Relaxed point defects in Ba4GaSbO8 (Cmmm)

Each is one defect in a periodic cell, named by the atoms that it adds and removes. Nearby atoms may have rearranged, and its site needn't be the most stable one. Unless it was free, the lattice is the bulk crystal's, which may come from another functional.

O in place of one Sb atom (Ba24Ga6O49Sb5, charge -5), loosely relaxed in r2SCAN:
84
Lattice="0 0 -11.5888 8.7003 -6.5679 -5.7944 -8.7003 -6.5679 -5.7944" pbc="T T T"
Ba 0.227 -11.303 -20.283
O 2.906 -10.74 -20.279
O -2.828 -8.546 -17.464
Ba -0.04 -8.499 -17.367
O 2.901 -8.488 -17.352
Ba 5.839 -8.498 -17.365
Ga -0.025 -13.091 -17.333
Ga 2.903 -6.578 -17.312
O -0.146 -11.09 -17.246
Ba -5.801 -8.303 -17.138
O -7.444 -6.474 -16.123
O -4.152 -6.472 -16.125
O 1.446 -6.555 -15.878
O 4.359 -6.555 -15.878
O -1.349 -6.542 -15.913
O 7.154 -6.542 -15.911
Ba 0.01 -11.193 -14.486
O 0.039 -8.55 -14.486
Ba 2.902 -8.485 -14.486
O 5.766 -8.549 -14.483
Ba -3.156 -8.287 -14.486
O -5.792 -7.835 -14.474
Sb 0.007 -6.547 -14.486
Sb 5.796 -6.545 -14.486
Ba -3.117 -4.737 -14.488
Ba 2.904 -4.621 -14.485
O 0.067 -4.544 -14.488
O 5.744 -4.543 -14.486
O 1.446 -6.556 -13.095
O 4.359 -6.555 -13.094
O -1.349 -6.54 -13.06
O 7.153 -6.54 -13.059
O -7.445 -6.468 -12.848
O -4.151 -6.465 -12.847
Ba -5.799 -8.304 -11.839
Ba -5.799 -4.712 -11.811
O -0.147 -11.091 -11.724
Ga 2.901 -6.579 -11.661
O -0.075 -1.977 -11.672
Ga -0.025 -13.092 -11.638
Ba -0.035 -8.499 -11.608
O 2.902 -8.489 -11.622
Ba 5.842 -8.501 -11.603
O 2.904 -4.665 -11.587
Ba 0.012 -4.603 -11.575
Ba 5.794 -4.602 -11.574
O -2.827 -8.545 -11.513
Ga -2.87 -6.522 -11.539
O -2.749 -4.521 -11.449
O -1.445 -6.573 -10.091
O 1.34 -6.607 -10.143
O 4.464 -6.607 -10.143
O 7.249 -6.57 -10.09
O -7.215 -6.545 -10.076
O -4.381 -6.545 -10.076
O -5.797 -8.555 -8.687
O -0.047 -8.577 -8.693
O 5.852 -8.575 -8.689
Ba -2.935 -8.469 -8.69
Ba 2.902 -8.37 -8.692
Sb -0.042 -6.582 -8.691
Sb 5.845 -6.581 -8.692
Sb -5.798 -6.539 -8.692
Ba 2.903 -4.997 -8.692
Ba -2.902 -4.627 -8.691
O -0.009 -4.583 -8.693
O 5.812 -4.581 -8.69
O -5.797 -4.529 -8.694
O 2.885 -2.714 -8.717
Ba 0.259 -1.722 -8.693
O -1.446 -6.572 -7.293
O 7.248 -6.569 -7.292
O -7.217 -6.54 -7.308
O -4.381 -6.54 -7.308
O 1.34 -6.607 -7.241
O 4.463 -6.607 -7.24
O -2.752 -4.522 -5.931
Ga -2.871 -6.524 -5.845
O 2.902 -4.663 -5.797
Ba 0.006 -4.604 -5.81
Ba 5.793 -4.605 -5.806
O -0.072 -1.977 -5.716
Ba -5.802 -4.711 -5.565
Ba 0.041 -1.902 -2.898

O in place of one Sb atom (Ba24Ga6O49Sb5, charge -7), loosely relaxed in r2SCAN:
84
Lattice="0 0 -11.5888 8.7003 -6.5679 -5.7944 -8.7003 -6.5679 -5.7944" pbc="T T T"
Ba 0.222 -11.305 -20.312
O 2.882 -10.689 -20.295
O -2.812 -8.527 -17.491
Ga -0.022 -13.112 -17.389
Ba -0.063 -8.483 -17.378
O 2.899 -8.479 -17.386
Ba 5.805 -8.454 -17.412
O -0.127 -11.096 -17.315
Ga 2.846 -6.575 -17.3
Ba -5.849 -8.338 -17.238
O -7.455 -6.463 -16.147
O -4.23 -6.517 -16.119
O 4.338 -6.57 -15.89
O 7.147 -6.551 -15.925
O -1.364 -6.482 -15.923
O 1.395 -6.684 -15.838
Ba -0.01 -11.183 -14.517
Ba 2.882 -8.47 -14.46
O 5.738 -8.543 -14.5
Ba -3.163 -8.369 -14.5
Sb -0.029 -6.542 -14.47
Sb 5.779 -6.53 -14.515
Ba -3.171 -4.761 -14.497
Ba 2.884 -4.624 -14.505
O 0.079 -4.534 -14.491
O 5.724 -4.525 -14.503
O -0.065 -8.548 -14.443
O 1.417 -6.558 -13.079
O 4.348 -6.558 -13.115
O 7.123 -6.508 -13.076
O -4.345 -9.814 -13.034
O -1.365 -6.464 -13.044
O -7.438 -6.505 -12.924
O -4.187 -6.53 -12.88
Ba -5.812 -4.732 -11.851
Ba -5.819 -8.378 -11.849
Ga -0.048 -13.069 -11.659
O -0.111 -11.07 -11.747
O 2.909 -4.634 -11.663
O -0.132 -1.949 -11.743
Ba -0.025 -8.459 -11.575
O 2.905 -8.46 -11.614
Ba 5.811 -8.486 -11.623
Ga -2.877 -6.507 -11.558
Ga 2.899 -6.536 -11.625
Ba 0.039 -4.558 -11.556
Ba 5.787 -4.596 -11.615
O -2.817 -4.5 -11.502
O -2.603 -8.402 -11.295
O 7.254 -6.664 -10.159
O 4.433 -6.565 -10.172
O -7.252 -6.484 -10.09
O -4.395 -6.488 -10.094
O 1.363 -6.534 -10.129
O -1.404 -6.389 -10.056
O 2.482 -2.369 -9.131
O 6 -4.613 -8.934
O -5.814 -8.529 -8.752
O 5.816 -8.559 -8.713
O -0.046 -8.516 -8.695
Ba -2.921 -8.422 -8.707
Ba 2.901 -8.283 -8.694
Sb 5.844 -6.551 -8.744
Sb -5.812 -6.512 -8.726
Sb -0.017 -6.507 -8.673
Ba -2.918 -4.609 -8.693
O -5.808 -4.5 -8.704
Ba 0.167 -1.752 -8.747
Ba 2.947 -4.66 -8.629
O -0.013 -4.519 -8.609
O -7.229 -6.522 -7.346
O -4.383 -6.505 -7.344
O -1.442 -6.536 -7.273
O 4.479 -6.538 -7.277
O 7.253 -6.548 -7.342
O 1.353 -6.574 -7.231
O -2.837 -4.523 -5.903
Ga -2.911 -6.527 -5.826
Ba -0.007 -4.599 -5.789
Ba 5.761 -4.502 -5.836
O -0.092 -1.988 -5.762
Ba -5.823 -4.711 -5.577
O 2.683 -4.723 -5.593
Ba 0.026 -1.886 -2.931

O in place of one Sb atom (Ba24Ga6O49Sb5, charge -2, atomic moments summing to 0.9 μB), loosely relaxed in r2SCAN:
84
Lattice="0 0 -11.5888 8.7003 -6.5679 -5.7944 -8.7003 -6.5679 -5.7944" pbc="T T T"
O 2.873 -10.783 -20.311
Ba 0.233 -11.321 -20.227
O -2.8 -8.566 -17.498
Ba -5.695 -8.489 -17.447
Ba 0.024 -8.502 -17.393
O 2.908 -8.466 -17.387
Ba 5.731 -8.516 -17.394
O -0.071 -11.159 -17.299
O -4.194 -6.618 -16.116
O -1.364 -6.581 -15.908
O 1.441 -6.556 -15.89
O 4.391 -6.552 -15.91
O 7.229 -6.591 -15.878
O -7.006 -6.881 -15.708
O -6.027 -7.22 -14.752
Ba 0.028 -11.211 -14.516
O 0.03 -8.569 -14.474
O 5.769 -8.563 -14.485
Ba 2.899 -8.482 -14.5
Ba -2.97 -8.352 -14.493
Sb 0.011 -6.558 -14.482
Sb 5.787 -6.552 -14.486
Ba -3.163 -4.784 -14.478
Ba 2.897 -4.655 -14.515
O 0.033 -4.558 -14.48
O 5.791 -4.558 -14.498
O -1.355 -6.577 -13.057
O 1.435 -6.559 -13.078
O 4.348 -6.55 -13.099
O 7.135 -6.572 -13.039
O -4.201 -6.658 -12.902
O -7.447 -6.639 -12.871
Ba -5.805 -4.771 -11.847
Ba -5.813 -8.375 -11.677
Ba 0.029 -8.516 -11.566
O 2.898 -8.475 -11.602
Ba 5.747 -8.503 -11.558
Ga -2.889 -6.585 -11.589
Ga 2.893 -6.545 -11.635
Ba -0.036 -4.613 -11.601
O 2.899 -4.611 -11.595
Ba 5.824 -4.623 -11.602
O -0.025 -1.913 -11.586
O 0.105 -11.317 -11.465
O -2.773 -8.584 -11.498
Ga 8.649 -6.582 -11.539
O -2.838 -4.583 -11.528
O -4.411 -6.577 -10.092
O -1.417 -6.549 -10.104
O 1.382 -6.517 -10.125
O 4.39 -6.514 -10.119
O 7.207 -6.536 -10.08
O -7.256 -6.586 -10.043
O 2.75 -2.099 -8.847
O -5.817 -8.576 -8.69
Ba -2.881 -8.473 -8.727
O -0.006 -8.549 -8.69
O 5.801 -8.528 -8.669
Ba 2.885 -8.368 -8.699
Sb -5.813 -6.558 -8.686
Sb -0.018 -6.547 -8.694
Sb 5.786 -6.531 -8.695
Ba -2.944 -4.673 -8.72
Ba 2.879 -4.713 -8.709
O -5.831 -4.561 -8.671
O -0.009 -4.54 -8.688
O 5.781 -4.524 -8.682
Ba -0.069 -1.884 -8.58
O -4.37 -6.577 -7.325
O -1.423 -6.546 -7.288
O 1.392 -6.515 -7.274
O 4.396 -6.509 -7.271
O 7.207 -6.512 -7.284
O -7.209 -6.596 -7.231
Ga 8.574 -6.605 -5.916
O -2.854 -4.6 -5.858
Ga -2.861 -6.587 -5.85
Ga 2.889 -6.542 -5.782
Ba -0.034 -4.636 -5.763
O 2.911 -4.603 -5.813
Ba 5.789 -4.617 -5.765
O -0.148 -2.003 -5.684
Ba -5.759 -4.725 -5.586
Ba -0.03 -1.926 -2.922

O in place of one Sb atom (Ba24Ga6O49Sb5, charge -4, atomic moments summing to 0.9 μB), loosely relaxed in r2SCAN:
84
Lattice="0 0 -11.5888 8.7003 -6.5679 -5.7944 -8.7003 -6.5679 -5.7944" pbc="T T T"
Ba 0.257 -11.334 -20.293
O 2.904 -10.749 -20.278
O -2.809 -8.564 -17.47
Ba -0.007 -8.501 -17.379
O 2.901 -8.473 -17.365
Ba 5.811 -8.493 -17.382
O -0.076 -11.137 -17.314
Ba -5.827 -8.352 -17.291
Ga 2.902 -6.555 -17.322
O -4.208 -6.577 -16.087
O -7.438 -6.543 -16.137
O -1.366 -6.562 -15.898
O 7.152 -6.555 -15.914
O 1.442 -6.547 -15.885
O 4.354 -6.544 -15.881
Ba 0.022 -11.206 -14.498
O 0.034 -8.551 -14.485
O 5.767 -8.552 -14.484
Ba 2.901 -8.478 -14.487
Ba -3.047 -8.313 -14.453
O -5.779 -7.672 -14.485
Sb 0.011 -6.544 -14.484
Sb 5.792 -6.545 -14.487
Ba -3.152 -4.763 -14.473
Ba 2.902 -4.632 -14.487
O 0.049 -4.546 -14.488
O 5.757 -4.546 -14.483
O -1.348 -6.552 -13.056
O 7.169 -6.563 -13.072
O 1.45 -6.546 -13.092
O 4.362 -6.546 -13.087
O -7.391 -6.58 -12.885
O -4.157 -6.535 -12.833
Ba -5.787 -4.738 -11.825
O -0.117 -11.103 -11.712
Ba -5.77 -8.347 -11.687
Ga 2.901 -6.555 -11.65
O -0.099 -1.992 -11.702
Ga -0.032 -13.109 -11.646
Ba -0.007 -8.494 -11.588
O 2.901 -8.473 -11.609
Ba 5.81 -8.5 -11.591
Ga 8.693 -6.567 -11.565
Ba -0.015 -4.609 -11.587
O 2.904 -4.627 -11.582
Ba 5.823 -4.613 -11.593
O -2.799 -8.559 -11.481
Ga -2.863 -6.539 -11.531
O -2.776 -4.532 -11.462
O -7.204 -6.559 -10.089
O -4.373 -6.553 -10.06
O -1.433 -6.551 -10.082
O 1.363 -6.56 -10.125
O 4.44 -6.562 -10.134
O 7.241 -6.552 -10.104
O -5.799 -8.56 -8.692
O -0.027 -8.558 -8.684
O 5.83 -8.557 -8.698
Ba -2.906 -8.469 -8.686
Ba 2.901 -8.357 -8.692
Sb -0.029 -6.558 -8.684
Sb 5.832 -6.557 -8.699
Sb -5.798 -6.533 -8.693
Ba 2.902 -4.888 -8.692
Ba -2.918 -4.638 -8.681
O -0.004 -4.551 -8.682
O -5.798 -4.53 -8.691
O 5.808 -4.549 -8.698
O 2.896 -2.496 -8.718
Ba 0.15 -1.746 -8.725
O -7.223 -6.552 -7.323
O -4.392 -6.559 -7.294
O -1.438 -6.554 -7.28
O 4.44 -6.561 -7.258
O 7.236 -6.55 -7.3
O 1.363 -6.563 -7.248
O -2.821 -4.571 -5.862
Ga -2.889 -6.568 -5.818
Ba -0.02 -4.614 -5.788
O 2.901 -4.626 -5.804
Ba 5.821 -4.61 -5.794
O -0.09 -1.998 -5.709
Ba -5.812 -4.738 -5.552
Ba 0.008 -1.901 -2.906

O in place of one Sb atom (Ba24Ga6O49Sb5, charge -6, atomic moments summing to 0.9 μB), loosely relaxed in r2SCAN:
84
Lattice="0 0 -11.5888 8.7003 -6.5679 -5.7944 -8.7003 -6.5679 -5.7944" pbc="T T T"
Ba 0.219 -11.303 -20.313
O 2.876 -10.694 -20.294
O -2.811 -8.523 -17.491
Ga -0.028 -13.099 -17.376
Ba -0.051 -8.479 -17.389
O 2.902 -8.471 -17.401
Ba 5.8 -8.457 -17.409
O -0.133 -11.094 -17.303
Ga 2.852 -6.569 -17.31
Ba -5.82 -8.332 -17.203
O -7.432 -6.523 -16.11
O -4.22 -6.517 -16.117
O 1.405 -6.664 -15.855
O 4.35 -6.566 -15.9
O -1.355 -6.485 -15.938
O 7.146 -6.537 -15.94
Ba -0.004 -11.187 -14.5
O -0.043 -8.545 -14.456
Ba 2.888 -8.468 -14.469
O 5.758 -8.536 -14.5
Ba -3.106 -8.311 -14.526
Sb -0.017 -6.538 -14.485
Sb 5.785 -6.523 -14.522
Ba -3.175 -4.746 -14.499
Ba 2.885 -4.62 -14.507
O 0.074 -4.532 -14.501
O 5.731 -4.521 -14.525
O -1.369 -6.482 -13.064
O 1.423 -6.548 -13.089
O 4.351 -6.535 -13.117
O 7.14 -6.516 -13.092
O -7.437 -6.5 -12.908
O -4.198 -6.52 -12.883
Ba -5.845 -8.321 -11.787
Ba -5.811 -4.715 -11.844
O -0.114 -11.092 -11.711
O -0.109 -1.968 -11.707
Ga -0.04 -13.088 -11.632
Ba -0.038 -8.473 -11.589
O 2.907 -8.463 -11.63
Ba 5.81 -8.483 -11.626
Ga -2.898 -6.517 -11.564
Ga 2.894 -6.542 -11.643
Ba -0.008 -4.584 -11.59
O 2.887 -4.623 -11.615
Ba 5.801 -4.596 -11.613
O -2.816 -4.511 -11.502
O -2.675 -8.448 -11.363
O 7.25 -6.654 -10.152
O 1.337 -6.568 -10.158
O 4.437 -6.561 -10.177
O -7.257 -6.486 -10.067
O -4.402 -6.499 -10.081
O -1.431 -6.44 -10.072
O 5.993 -4.603 -8.889
O 2.739 -2.291 -8.866
O 5.806 -8.553 -8.704
O -5.821 -8.53 -8.713
O -0.056 -8.529 -8.695
Ba -2.928 -8.43 -8.709
Ba 2.898 -8.3 -8.705
Sb 5.843 -6.552 -8.743
Sb -5.816 -6.511 -8.702
Sb -0.033 -6.525 -8.693
Ba 2.891 -4.756 -8.722
Ba -2.926 -4.611 -8.7
O -5.804 -4.503 -8.68
O 0.004 -4.522 -8.672
Ba 0.19 -1.744 -8.706
O 4.2 -3.201 -7.391
O 1.349 -6.562 -7.255
O 7.241 -6.558 -7.324
O -7.227 -6.53 -7.312
O -4.391 -6.525 -7.321
O -1.444 -6.52 -7.289
O 4.452 -6.506 -7.296
O -2.831 -4.521 -5.91
Ba 5.718 -4.51 -5.88
Ga -2.905 -6.517 -5.833
Ba 0.003 -4.598 -5.798
O -0.083 -1.98 -5.762
Ba -5.822 -4.71 -5.568
O 2.731 -4.708 -5.607
Ba 0.021 -1.886 -2.915

Ba in place of one O atom (Ba25Ga6O47Sb6, charge +2), loosely relaxed in r2SCAN:
84
Lattice="0 0 -11.5888 8.7003 -6.5679 -5.7944 -8.7003 -6.5679 -5.7944" pbc="T T T"
O -2.822 -11.003 -20.338
Ba -0.013 -11.172 -20.178
Ba -4.397 -9.797 -18.735
Ba -0.026 -8.463 -17.418
O 2.89 -8.479 -17.365
Ga -2.971 -6.599 -17.367
O -2.792 -8.561 -17.297
Ba 5.705 -8.49 -17.287
O 0.039 -11.192 -17.221
Ba -6.246 -8.261 -16.941
O 1.289 -6.626 -15.98
O -1.485 -6.551 -15.937
O -4.383 -6.529 -15.941
O 4.369 -6.508 -15.848
O 7.194 -6.515 -15.79
Ba 2.587 -4.769 -14.868
O -0.086 -4.567 -14.554
O -0.071 -8.572 -14.47
Ba -3.008 -8.428 -14.484
Ba 2.874 -8.413 -14.469
Sb -0.104 -6.58 -14.523
Sb -5.931 -6.455 -14.454
Ba -2.976 -4.638 -14.516
Ba 0.063 -11.218 -14.361
Sb 5.748 -6.451 -14.411
O -5.809 -4.396 -14.381
O -5.845 -8.613 -14.346
O 5.696 -8.465 -14.349
O -4.471 -6.493 -13.096
O -1.485 -6.523 -13.106
O 1.356 -6.512 -13.14
O 7.157 -6.495 -12.992
O 4.329 -6.182 -13.03
O -7.272 -6.513 -12.878
O -2.922 -8.408 -11.655
O 2.942 -8.391 -11.659
Ga -2.95 -6.476 -11.716
Ba -5.819 -8.455 -11.606
Ba 5.771 -8.452 -11.551
Ba 0.064 -8.43 -11.635
Ga 2.902 -6.449 -11.601
O -2.947 -4.581 -11.605
Ba -0.042 -4.597 -11.626
Ga -8.586 -6.577 -11.455
Ba -5.812 -4.589 -11.532
O 2.745 -4.5 -11.468
O 0.076 -11.224 -11.415
O -0.053 -1.795 -11.368
Ba 6.222 -4.751 -11.221
O -1.333 -6.442 -10.206
O -4.415 -6.536 -10.072
O 1.437 -6.516 -10.149
O 4.445 -6.514 -10.082
O -7.228 -6.528 -9.984
O 7.291 -6.621 -9.921
Ba -2.651 -8.281 -9.083
O -5.931 -8.611 -8.764
O 0.022 -8.507 -8.777
Ba 2.889 -8.407 -8.718
Sb 0.036 -6.488 -8.737
Ba -2.934 -4.645 -8.679
Ba 2.9 -4.639 -8.67
O 0.008 -4.493 -8.696
O 5.786 -8.559 -8.605
Sb -5.798 -6.599 -8.622
Sb 5.78 -6.584 -8.598
O 5.849 -4.582 -8.569
O -5.747 -4.586 -8.536
Ba -0.097 -1.853 -8.48
O -1.425 -6.549 -7.366
O 1.404 -6.547 -7.305
O -4.392 -6.873 -7.244
O -7.213 -6.566 -7.17
O 4.365 -6.561 -7.225
O 7.161 -6.554 -7.156
Ga 2.845 -6.588 -5.891
O -2.962 -4.635 -5.896
Ga 8.441 -6.494 -5.779
O 2.856 -4.659 -5.836
Ba -5.739 -4.565 -5.77
Ba -0.123 -4.639 -5.837
Ba 5.702 -4.583 -5.765
O -0.032 -1.931 -5.702
Ba -0.019 -1.904 -2.847

Ba in place of one O atom (Ba25Ga6O47Sb6, charge +4), loosely relaxed in r2SCAN:
84
Lattice="0 0 -11.5888 8.7003 -6.5679 -5.7944 -8.7003 -6.5679 -5.7944" pbc="T T T"
Ba 0.053 -11.207 -20.156
O 0.009 -11.254 -17.588
Ba -5.676 -8.558 -17.369
O 2.892 -8.555 -17.388
O -2.905 -8.522 -17.389
Ba -0.057 -8.46 -17.44
Ba 5.734 -8.498 -17.406
Ga 2.74 -6.662 -17.352
Ga -2.881 -6.592 -17.357
O 7.351 -6.31 -16.13
O -7.253 -6.446 -15.984
O 1.383 -6.701 -15.869
O -4.378 -6.579 -15.899
O -1.422 -6.643 -15.874
O 4.348 -6.588 -15.883
Ba 0.173 -11.124 -15.188
O 5.918 -8.519 -14.631
Sb 5.838 -6.544 -14.562
O 5.82 -4.562 -14.561
O -5.845 -8.569 -14.543
Ba -2.903 -8.464 -14.466
Sb -5.796 -6.582 -14.517
Sb -0.015 -6.611 -14.468
Ba -2.875 -4.682 -14.461
O -5.797 -4.589 -14.5
O -0.002 -4.611 -14.507
Ba 2.931 -8.457 -14.449
Ba 2.812 -4.684 -14.386
O -0.016 -8.637 -14.318
O -2.584 -11.13 -14.191
O 7.25 -6.571 -13.168
O -7.211 -6.603 -13.109
O -4.399 -6.636 -13.073
O -1.421 -6.565 -13.053
O 4.462 -6.588 -13.098
O 1.438 -6.545 -13.073
Ba -0.733 -11.043 -12.268
Ba 5.791 -4.647 -11.651
O -2.794 -8.559 -11.573
Ba 5.826 -8.469 -11.574
Ba -5.908 -8.425 -11.588
Ga -2.913 -6.606 -11.582
Ga 3.014 -6.537 -11.574
Ba -5.673 -4.659 -11.646
O -2.942 -4.676 -11.585
Ba -0.019 -4.679 -11.577
O 2.981 -4.646 -11.603
O 2.942 -8.444 -11.535
Ba 0.125 -8.131 -11.49
O 0.12 -2.241 -11.524
Ga 0.149 -0.475 -11.512
O -7.191 -6.596 -10.141
O -4.409 -6.64 -10.08
O -1.418 -6.53 -10.062
O 7.233 -6.517 -10.137
O 4.47 -6.432 -10.061
O 1.446 -6.493 -10.029
O -0.001 -8.552 -8.712
O 5.821 -8.542 -8.71
Ba -2.898 -8.44 -8.683
Ba 2.948 -8.434 -8.683
Sb -5.832 -6.55 -8.663
Ba -2.898 -4.676 -8.718
Ba 2.856 -4.678 -8.709
O -5.831 -4.567 -8.709
Ba 0.01 -1.967 -8.656
O -5.936 -8.529 -8.578
Sb 5.868 -6.55 -8.646
Sb -0.011 -6.544 -8.635
O -0.001 -4.566 -8.603
O -4.442 -6.555 -7.258
O -1.441 -6.584 -7.251
O 4.398 -6.518 -7.28
O 7.318 -6.697 -7.227
O 1.39 -6.62 -7.235
O -7.409 -6.277 -7.17
Ga -0.024 -0.064 -5.924
O -2.916 -4.656 -5.776
Ba -0.06 -4.651 -5.751
Ba -5.554 -4.601 -5.766
O -0.021 -1.95 -5.832
O 2.654 -4.698 -5.738
Ba 5.025 -4.515 -5.652
Ba -0.011 -1.912 -2.972

Ba in place of one O atom (Ba25Ga6O47Sb6, charge -2), loosely relaxed in r2SCAN:
84
Lattice="0 0 -11.5888 8.7003 -6.5679 -5.7944 -8.7003 -6.5679 -5.7944" pbc="T T T"
Ba -0.053 -11.226 -20.114
Ba -4.78 -8.92 -18.154
O -2.56 -8.531 -17.36
Ba 0.05 -8.471 -17.426
O 2.881 -8.525 -17.447
Ga 0.039 -13.073 -17.283
O -0.021 -11.089 -17.259
Ba 5.78 -8.51 -17.312
O -4.286 -6.646 -16.071
O 1.373 -6.618 -15.952
O 4.229 -6.531 -15.967
O -1.405 -6.519 -15.936
Sb -5.883 -6.507 -14.583
Ba 2.838 -4.757 -14.566
Ba 0.069 -11.183 -14.49
O -0.037 -8.589 -14.513
Ba -2.962 -8.423 -14.549
Ba 2.949 -8.425 -14.504
Sb -0.017 -6.597 -14.538
Sb 5.793 -6.449 -14.453
Ba -2.892 -4.613 -14.489
O 0.016 -4.601 -14.545
O -5.703 -4.398 -14.461
O -5.848 -8.676 -14.394
O 5.783 -8.602 -14.372
O 5.572 -4.236 -14.077
O -1.468 -6.59 -13.157
O -4.448 -6.533 -13.196
O 1.408 -6.624 -13.129
O 4.373 -6.563 -13.036
O -7.296 -6.52 -12.968
O 7.233 -6.544 -12.789
O -0.559 -2.515 -12.106
O -2.962 -8.423 -11.674
Ga -3.022 -6.529 -11.705
Ba -0.074 -4.856 -11.689
O -2.967 -4.646 -11.658
Ga -0.352 -12.588 -11.578
O 2.922 -8.499 -11.593
Ba -5.859 -8.439 -11.625
Ba 0.02 -8.413 -11.61
Ga 2.923 -6.552 -11.598
Ba -5.816 -4.602 -11.62
O 2.839 -4.613 -11.584
Ba 5.75 -8.444 -11.503
Ba 5.966 -4.715 -11.468
O -0.515 -10.809 -11.23
Ba 1.353 -1.855 -10.877
O -4.395 -6.492 -10.199
O 1.472 -6.591 -10.12
O -7.277 -6.48 -10.146
O -1.349 -6.542 -10.136
O 4.414 -6.522 -10.094
O -0.449 -0.367 -10.013
O 7.26 -6.501 -9.902
O -5.591 -8.828 -9.029
Ba -2.729 -8.387 -8.97
Ba -2.864 -4.665 -8.764
O 0.083 -4.524 -8.78
O 0.049 -8.536 -8.701
Ba 2.916 -8.427 -8.694
Sb -5.754 -6.562 -8.718
Sb 0.066 -6.529 -8.711
Ba 2.893 -4.665 -8.718
O -5.73 -4.424 -8.704
O 5.798 -8.489 -8.625
Sb 5.767 -6.504 -8.61
O 5.756 -4.505 -8.622
Ba -0.229 -2.018 -8.093
O -3.989 -6.546 -7.327
O -1.291 -6.465 -7.293
O 1.464 -6.535 -7.308
O 4.334 -6.516 -7.262
O 7.052 -6.391 -7.083
O -7.496 -6.367 -6.643
Ga 2.877 -6.578 -5.814
Ga -2.776 -6.499 -5.813
Ba -5.575 -4.659 -5.844
O 2.797 -4.6 -5.845
O -2.811 -4.51 -5.771
Ba 5.486 -4.477 -5.756
Ba 0.045 -4.66 -5.746
O -0.049 -1.959 -5.593
Ba 0.023 -1.873 -2.882

Ba in place of one O atom (Ba25Ga6O47Sb6, charge +3, atomic moments summing to 0.7 μB), loosely relaxed in r2SCAN:
84
Lattice="0 0 -11.5888 8.7003 -6.5679 -5.7944 -8.7003 -6.5679 -5.7944" pbc="T T T"
Ba -0.032 -11.163 -20.19
Ba -4.392 -9.807 -18.716
Ba -0.021 -8.464 -17.415
O 2.885 -8.486 -17.374
Ga -2.947 -6.601 -17.389
O -2.809 -8.54 -17.267
Ba 5.699 -8.485 -17.285
O 0.053 -11.212 -17.242
Ba -6.258 -8.246 -16.994
O 1.276 -6.627 -15.986
O -1.506 -6.55 -15.921
O -4.469 -6.529 -15.895
O 4.36 -6.51 -15.843
O 7.187 -6.514 -15.786
Ba 2.574 -4.777 -14.869
O -0.094 -4.565 -14.557
O -0.077 -8.572 -14.47
Ba -2.953 -8.444 -14.472
Ba 2.871 -8.41 -14.471
Sb -0.101 -6.578 -14.518
Ba -2.933 -4.623 -14.512
O -5.877 -4.473 -14.466
O 5.872 -4.437 -14.539
Ba 0.066 -11.229 -14.368
O -5.901 -8.522 -14.385
Sb -5.831 -6.476 -14.381
Sb 5.742 -6.452 -14.408
O 5.689 -8.466 -14.337
O -1.478 -6.521 -13.098
O 1.359 -6.514 -13.137
O -7.27 -6.506 -12.977
O -4.426 -6.486 -13.04
O 7.158 -6.497 -12.989
O 4.33 -6.171 -13.02
O 2.946 -8.39 -11.655
Ga -2.905 -6.472 -11.677
Ba -5.82 -8.466 -11.568
O -2.912 -8.414 -11.643
Ba 0.075 -8.437 -11.632
Ga 2.903 -6.444 -11.597
O -2.938 -4.573 -11.59
Ba -0.033 -4.589 -11.626
Ba 5.762 -8.447 -11.543
Ga -8.597 -6.581 -11.474
Ba -5.81 -4.58 -11.497
O 2.735 -4.489 -11.458
O 0.116 -11.249 -11.389
O -0.045 -1.783 -11.354
Ba 6.228 -4.748 -11.218
O -1.326 -6.443 -10.209
O -4.401 -6.54 -10.062
O 1.447 -6.517 -10.138
O 4.432 -6.509 -10.08
O -7.206 -6.539 -10.026
O 7.285 -6.624 -9.924
Ba -2.641 -8.282 -9.077
O -5.919 -8.617 -8.763
O 0.027 -8.505 -8.772
Ba 2.882 -8.421 -8.723
Sb 0.038 -6.489 -8.733
Ba -2.924 -4.647 -8.683
Ba 2.896 -4.628 -8.677
O 0.014 -4.497 -8.693
O 5.772 -8.558 -8.606
Sb -5.795 -6.605 -8.629
Sb 5.771 -6.581 -8.602
O -5.746 -4.589 -8.562
O 5.84 -4.578 -8.573
Ba -0.138 -1.871 -8.493
O -1.423 -6.548 -7.358
O 1.413 -6.546 -7.308
O -4.402 -6.864 -7.226
O -7.217 -6.568 -7.203
O 4.351 -6.558 -7.235
O 7.151 -6.55 -7.163
Ga 2.845 -6.589 -5.895
O -2.979 -4.657 -5.866
Ga 8.417 -6.495 -5.778
O 2.856 -4.652 -5.837
Ba -0.118 -4.641 -5.834
Ba 5.694 -4.591 -5.765
Ba -5.743 -4.549 -5.801
O -0.01 -1.921 -5.729
Ba -0.019 -1.898 -2.86
